Relaxed structures: Pm-3m LaCd(100) on P4/mmm CoPt(001)

1 cell of LaCd(100) on 2 of CoPt(001), with [001] along [110]; the film is strained by −3.2% and −3.2% in the plane and +5.8% along its normal. The learned potential PET-MAD placed the film on the substrate, for up to three pairs of terminations. DFT then relaxed up to 6 Å on each side of the interface, with the rest of the substrate held and the rest of the film rigid, and the same atoms of each slab alone.

The interface (3 Cd, 8 Co, 3 La and 8 Pt atoms), relaxed in r2SCAN+rVV10:
22
Lattice="2.6719 2.6719 0 -2.6719 2.6719 0 0 0 40.32" pbc="T T F"
Co 0 0 7.419
Co 0 2.672 7.419
Pt -1.336 1.336 9.274
Pt 1.336 1.336 9.274
Co 0 0 11.13
Co 0 2.672 11.13
Pt -1.336 1.336 12.985
Pt 1.336 1.336 12.985
Co 0 0 14.841
Co 0 2.672 14.841
Pt -1.336 1.337 16.693
Pt 1.336 1.337 16.693
Co -0.001 0.003 18.529
Co -0.001 2.674 18.546
Pt -1.338 1.34 20.363
Pt 1.335 1.339 20.363
La -0.008 0.012 22.635
Cd -0.009 2.69 24.852
La -0.008 0.021 26.832
Cd -0.008 2.693 28.922
La 2.66 2.682 30.975
Cd -0.009 2.683 32.919

The strained slab of Pm-3m LaCd(100) alone (3 Cd and 3 La atoms), relaxed in r2SCAN+rVV10:
6
Lattice="2.6719 2.6719 0 -2.6719 2.6719 0 0 0 24" pbc="T T F"
La 0.001 0.025 6.936
Cd 0 2.697 8.859
La -0.002 0.024 10.946
Cd -0.003 2.696 13.027
La -0.007 0.013 15.08
Cd -0.005 2.686 17.024

The interface (3 Cd, 8 Co, 3 La and 8 Pt atoms), relaxed in r2SCAN+rVV10:
22
Lattice="2.6719 2.6719 0 -2.6719 2.6719 0 0 0 38.4" pbc="T T F"
Pt -1.336 1.336 6.627
Pt 1.336 1.336 6.627
Co 0 0 8.482
Co 0 2.672 8.482
Pt -1.336 1.336 10.338
Pt 1.336 1.336 10.338
Co 0 0 12.193
Co 0 2.672 12.193
Pt -1.336 1.336 14.049
Pt 1.336 1.336 14.049
Co -0.006 2.671 15.873
Co -0.004 5.334 15.885
Pt 1.315 1.327 17.738
Pt 1.329 4.001 17.721
Co 0.007 2.694 19.496
Co -0.001 5.275 19.544
La 0.61 1.452 21.813
Cd 0.602 4.098 23.943
La 0.607 1.41 25.883
Cd 0.598 4.078 27.956
La 0.594 1.395 30.01
Cd 0.596 4.068 31.953

The interface (3 Cd, 8 Co, 3 La and 8 Pt atoms), relaxed in r2SCAN+rVV10:
22
Lattice="2.6719 2.6719 0 -2.6719 2.6719 0 0 0 38.4" pbc="T T F"
Pt -1.336 1.336 6.989
Pt 1.336 1.336 6.989
Co 0 0 8.845
Co 0 2.672 8.845
Pt -1.336 1.336 10.7
Pt 1.336 1.336 10.7
Co 0 0 12.556
Co 0 2.672 12.556
Pt -1.336 1.336 14.412
Pt 1.336 1.336 14.412
Co 0 0 16.261
Co 0 2.672 16.254
Pt -1.335 1.336 18.117
Pt -1.335 4.008 18.082
Co -2.671 2.671 19.944
Co 0.001 2.672 19.939
Cd -1.334 1.335 21.821
La -1.334 4.007 23.645
Cd -1.334 1.335 25.736
La -1.334 4.006 27.751
Cd -1.332 1.334 29.872
La -1.332 4.001 31.767

The strained slab of Pm-3m LaCd(100) alone (3 Cd and 3 La atoms), relaxed in r2SCAN+rVV10:
6
Lattice="2.6719 2.6719 0 -2.6719 2.6719 0 0 0 24" pbc="T T F"
Cd 1.332 4.002 6.838
La -1.34 4.003 8.88
Cd 1.331 4.002 10.944
La 1.33 1.332 13.017
Cd 1.332 4.004 15.139
La -1.339 3.998 17.033
